Relaxed crystal structures

RbTaB6O12 (R-3), relaxed in r2SCAN+rVV10:
{"group": "R-3", "cell": {"a": 7.143, "c": 16.143}, "sites": [["Rb", "3a", 0, 0, 0], ["Ta", "3b", 0, 0, 0.5], ["B", "18f", 0.0651, 0.2183, 0.2438], ["O", "18f", 0.1261, 0.4287, 0.2379], ["O", "18f", 0.9351, 0.7829, 0.2458]]}

RbTaB6O12 (R-3c), relaxed in r2SCAN+rVV10:
{"group": "R-3c", "cell": {"a": 7.141, "c": 30.902}, "sites": [["Rb", "6a", 0, 0, 0.25], ["Ta", "6b", 0, 0, 0], ["B", "36f", 0.2697, 0.4488, 0.0402], ["O", "36f", 0.209, 0.2379, 0.0372], ["O", "36f", 0.3967, 0.8834, 0.0408]]}

RbTaB6O12 (R-3c), relaxed in r2SCAN:
{"group": "R-3c", "cell": {"a": 7.189, "c": 31.731}, "sites": [["Rb", "6a", 0, 0, 0.25], ["Ta", "6b", 0, 0, 0], ["B", "36f", 0.2661, 0.4491, 0.0397], ["O", "36f", 0.2029, 0.2392, 0.0363], ["O", "36f", 0.4, 0.8828, 0.0407]]}

RbNbB6O12 (R-3c), relaxed in r2SCAN+rVV10:
{"group": "R-3c", "cell": {"a": 7.142, "c": 30.868}, "sites": [["Rb", "6a", 0, 0, 0.25], ["Nb", "6b", 0, 0, 0], ["B", "36f", 0.27, 0.4489, 0.0402], ["O", "36f", 0.2095, 0.2379, 0.0373], ["O", "36f", 0.3964, 0.8833, 0.0408]]}

CsTaB6O12 (R-3c), relaxed in r2SCAN+rVV10:
{"group": "R-3c", "cell": {"a": 7.237, "c": 30.916}, "sites": [["Cs", "6a", 0, 0, 0.25], ["Ta", "6b", 0, 0, 0], ["B", "36f", 0.2648, 0.45, 0.0395], ["O", "36f", 0.1991, 0.2402, 0.037], ["O", "36f", 0.4011, 0.8814, 0.04]]}

CsTaB6O12 (P-31c), relaxed in r2SCAN+rVV10:
{"group": "P-31c", "cell": {"a": 7.146, "c": 11.197}, "sites": [["Cs", "2c", "1/3", "2/3", 0.25], ["Ta", "2b", 0, 0, 0], ["B", "12i", 0.7295, 0.5521, 0.1095], ["O", "12i", 0.7883, 0.7614, 0.1012], ["O", "12i", 0.6048, 0.1174, 0.1142]]}

YSc3(BO3)4 (R32), relaxed in r2SCAN+rVV10:
{"group": "R32", "cell": {"a": 9.733, "c": 7.833}, "sites": [["Y", "3a", 0, 0, 0], ["Sc", "9d", 0.545, 0, 0], ["B", "3b", 0, 0, 0.5], ["B", "9e", 0.4544, 0, 0.5], ["O", "9e", 0.8593, 0, 0.5], ["O", "9e", 0.5948, 0, 0.5], ["O", "18f", 0.4612, 0.1447, 0.5087]]}

RbTaB6O12 (R3), relaxed in r2SCAN+rVV10:
{"group": "R3", "cell": {"a": 7.206, "c": 16.768}, "sites": [["Rb", "3a", 0, 0, 0.787], ["Ta", "3a", 0, 0, 0.006], ["B", "9b", 0.2663, 0.4486, 0.0805], ["B", "9b", 0.7364, 0.5518, 0.9281], ["O", "9b", 0.2053, 0.241, 0.0724], ["O", "9b", 0.8044, 0.7617, 0.9359], ["O", "9b", 0.3993, 0.8819, 0.0847], ["O", "9b", 0.5975, 0.1174, 0.9257]]}

RbTaB6O12 (P213), relaxed in r2SCAN+rVV10:
{"group": "P2_13", "cell": {"a": 10.132}, "sites": [["Rb", "4a", 0.2512, 0.2512, 0.2512], ["Ta", "4a", -0.0066, -0.0066, -0.0066], ["B", "12b", 0.0169, 0.6888, 0.9765], ["B", "12b", 0.9635, 0.297, 0.0307], ["O", "12b", 0.9673, 0.8031, 0.0209], ["O", "12b", 0.0107, 0.1862, 0.9772], ["O", "12b", 0.1338, 0.4644, 0.8726], ["O", "12b", 0.8594, 0.5224, 0.1464]]}

CaZrB2O6 (C2/m), relaxed in r2SCAN+rVV10:
{"group": "C2/m", "cell": {"a": 6.376, "b": 11.067, "c": 8.686, "beta": 89.79}, "sites": [["Ca", "2a", 0, 0, 0], ["Zr", "4g", 0, 0.33, 0], ["Zr", "2c", 0, 0, 0.5], ["Ca", "4h", 0, 0.3294, 0.5], ["B", "4i", 0.5839, 0, 0.2412], ["B", "8j", 0.2124, 0.1211, 0.2506], ["O", "4i", 0.1152, 0, 0.2422], ["O", "8j", 0.4477, 0.1106, 0.2373], ["O", "4i", 0.6741, 0, 0.0857], ["O", "4i", 0.7099, 0, 0.377], ["O", "8j", 0.1665, 0.1901, 0.1089], ["O", "8j", 0.1504, 0.1642, 0.3957]]}

CaZrB2O6 (R-3c), relaxed in r2SCAN+rVV10:
{"group": "R-3c", "cell": {"a": 4.904, "c": 32.67}, "sites": [["Ca", "6a", 0, 0, 0.25], ["Zr", "6b", 0, 0, 0], ["B", "12c", 0, 0, 0.3713], ["O", "36f", 0.3035, 0.3726, 0.0382]]}
